Relaxed crystal structures

NdIn2Bi (P4/mmm), relaxed in r2SCAN+rVV10:
{"group": "P4/mmm", "cell": {"a": 4.709, "c": 9.878}, "sites": [["Nd", "2g", 0, 0, 0.2492], ["In", "2e", 0, 0.5, 0.5], ["In", "2h", 0.5, 0.5, 0.2822], ["Bi", "2f", 0, 0.5, 0]]}

Cs2LiBi (Cmcm), relaxed in r2SCAN+rVV10:
{"group": "Cmcm", "cell": {"a": 11.769, "b": 8.919, "c": 6.798}, "sites": [["Cs", "8g", 0.167, 0.6383, 0.25], ["Li", "4a", 0, 0, 0], ["Bi", "4c", 0, 0.2406, 0.25]]}

Cs2AgBi (Cmme), relaxed in r2SCAN+rVV10:
{"group": "Cmme", "cell": {"a": 12.109, "b": 7.338, "c": 7.904}, "sites": [["Cs", "8n", 0.1653, 0.25, 0.7205], ["Ag", "4c", 0, 0, 0], ["Bi", "4g", 0, 0.25, 0.2638]]}

Cs2AgBi (Cmcm), relaxed in r2SCAN+rVV10:
{"group": "Cmcm", "cell": {"a": 6.518, "b": 19.451, "c": 5.144}, "sites": [["Cs", "4c", 0, 0.5779, 0.25], ["Cs", "4c", 0, 0.2527, 0.25], ["Ag", "4c", 0, 0.0341, 0.25], ["Bi", "4c", 0, 0.8848, 0.25]]}
